Relaxed surfaces of PdSb (P63/mmc)

Miller indices refer to the conventional cell with roughly a = 4.1 Å, c = 5.6 Å. A slab's termination, or an adsorbate's site, needn't be the most stable one. Unless it was free, the lattice is the bulk crystal's, which may come from another functional.

A (10-10) slab (16 Pd and 16 Sb atoms), relaxed in r2SCAN+rVV10:
32
Lattice="5.6127 0 0 0 8.1852 0 0 0 27.2758" pbc="T T F"
Sb 4.522 4.09 7.257
Sb 3.897 8.183 7.257
Pd 5.585 1.77 8.431
Pd 2.834 5.863 8.431
Pd 2.842 2.317 8.465
Pd 5.577 6.41 8.465
Sb 1.13 4.091 9.397
Sb 1.676 8.183 9.397
Sb 4.238 2.043 10.731
Sb 4.181 6.136 10.731
Pd 2.775 4.074 11.829
Pd 0.031 8.166 11.829
Pd 2.826 0.01 11.886
Pd 5.592 4.103 11.886
Sb 1.405 2.04 13.027
Sb 1.401 6.132 13.027
Sb 4.211 0.008 14.211
Sb 4.208 4.101 14.211
Pd 0.02 2.037 15.352
Pd 2.837 2.067 15.409
Pd 2.786 6.13 15.352
Pd 5.582 6.159 15.409
Sb 1.432 0.004 16.507
Sb 1.374 4.097 16.507
Sb 4.483 2.05 17.841
Sb 3.936 6.142 17.841
Pd 2.778 0.278 18.807
Pd 2.771 3.823 18.774
Pd 0.027 4.37 18.807
Pd 0.035 7.916 18.774
Sb 1.091 2.05 19.981
Sb 1.715 6.143 19.981

A (20-21) slab (28 Pd and 28 Sb atoms), relaxed in r2SCAN+rVV10 with the first 18 atoms held:
56
Lattice="8.1852 0 0 2.0463 11.7716 0 0 0 26.1095" pbc="T T F"
Pd 2.046 1.609 11.365
Pd 6.139 1.609 11.365
Sb 2.046 11.687 12.069
Sb 6.139 11.687 12.069
Pd 2.046 4.285 12.21
Pd 6.139 4.285 12.21
Sb 4.093 8.655 12.351
Sb 8.185 8.655 12.351
Pd 2.046 6.961 13.055
Pd 6.139 6.961 13.055
Sb 4.093 5.267 13.759
Sb 8.185 5.267 13.759
Pd 2.046 9.637 13.9
Pd 6.139 9.637 13.9
Sb 2.046 2.236 14.041
Sb 6.139 2.236 14.041
Pd 4.093 0.542 14.745
Pd 8.185 0.542 14.745
Sb 1.936 3.821 7.43
Sb 6.054 4.792 7.431
Sb 5.991 0.493 8.103
Pd 7.538 2.741 8.136
Pd 4.576 2.663 8.215
Sb 2.39 1.089 8.569
Pd 3.792 5.246 8.86
Pd 8.361 5.283 8.863
Sb 2.04 9.505 8.983
Sb 6.141 9.609 8.982
Pd 8.226 0.424 9.444
Pd 4.103 7.932 9.805
Pd 8.116 7.952 9.8
Sb 6.107 6.208 10.189
Sb 2.006 6.375 10.406
Pd 8.134 10.662 10.538
Sb 8.181 3.254 10.648
Pd 4.157 10.636 10.553
Sb 4.081 3.254 10.713
Sb 4.104 10.669 15.397
Sb 8.189 10.669 15.461
Pd 4.028 3.287 15.556
Pd 8.236 3.261 15.571
Sb 6.179 7.547 15.704
Sb 2.079 7.714 15.921
Pd 4.082 5.99 16.305
Pd 8.254 5.97 16.309
Pd 6.098 1.727 16.666
Sb 2.045 4.314 17.127
Sb 6.145 4.418 17.127
Pd 8.009 8.639 17.246
Pd 4.393 8.676 17.25
Sb 3.749 1.061 17.54
Pd 3.609 11.26 17.895
Sb 8.334 1.658 18.006
Pd 8.832 11.181 17.974
Sb 2.131 9.13 18.679
Sb 6.249 10.101 18.68

A (10-11) slab (20 Pd and 20 Sb atoms), relaxed in r2SCAN+rVV10:
40
Lattice="4.0926 0 0 0 13.2762 0 0 0 29.264" pbc="T T F"
Sb 0 10.085 8.226
Pd 0 12.633 8.242
Sb 2.046 4.115 8.457
Sb 0 6.826 8.675
Pd 0 2.288 8.797
Sb 2.046 0.682 8.943
Pd 2.046 8.528 9.016
Pd 2.046 11.289 9.878
Pd 0 4.621 10.276
Pd 0 7.232 11.423
Sb 0 2.256 11.522
Sb 2.046 9.074 11.506
Pd 2.046 0.435 11.615
Sb 0 11.86 11.703
Sb 2.046 5.355 11.876
Pd 2.046 2.818 13.229
Pd 0 9.49 13.208
Sb 2.046 0.325 14.325
Sb 0 7.025 14.308
Pd 2.046 5.226 14.632
Pd 0 11.864 14.632
Sb 2.046 10.127 14.939
Sb 0 3.427 14.956
Pd 2.046 7.634 16.035
Pd 0 0.962 16.056
Sb 2.046 5.098 17.388
Pd 2.046 10.017 17.649
Sb 0 11.868 17.561
Sb 0 8.196 17.742
Sb 2.046 1.378 17.758
Pd 0 3.221 17.841
Pd 0 5.831 18.988
Pd 2.046 12.44 19.386
Pd 2.046 1.924 20.248
Sb 2.046 9.77 20.321
Pd 0 8.164 20.467
Sb 0 3.626 20.589
Sb 2.046 6.337 20.807
Sb 0 0.367 21.038
Pd 0 11.095 21.022

A (11-20) slab (14 Pd and 14 Sb atoms), relaxed in r2SCAN+rVV10:
28
Lattice="5.6127 0 0 0 7.0886 0 0 0 26.5579" pbc="T T F"
Sb 4.21 2.288 7.128
Sb 1.403 4.8 7.128
Pd 0 0 7.42
Pd 2.806 0 7.42
Pd 0 3.544 9.143
Pd 2.806 3.544 9.143
Sb 1.403 1.233 9.229
Sb 4.21 5.856 9.229
Sb 4.21 2.375 11.224
Sb 1.403 4.714 11.224
Pd 0 0 11.27
Pd 2.806 0 11.27
Sb 1.403 1.203 13.279
Pd 0 3.544 13.279
Pd 2.806 3.544 13.279
Sb 4.21 5.886 13.279
Pd 0 0 15.288
Pd 2.806 0 15.288
Sb 4.21 2.375 15.334
Sb 1.403 4.714 15.334
Sb 1.403 1.233 17.329
Sb 4.21 5.856 17.329
Pd 0 3.544 17.415
Pd 2.806 3.544 17.415
Pd 0 0 19.138
Pd 2.806 0 19.138
Sb 4.21 2.288 19.43
Sb 1.403 4.8 19.43
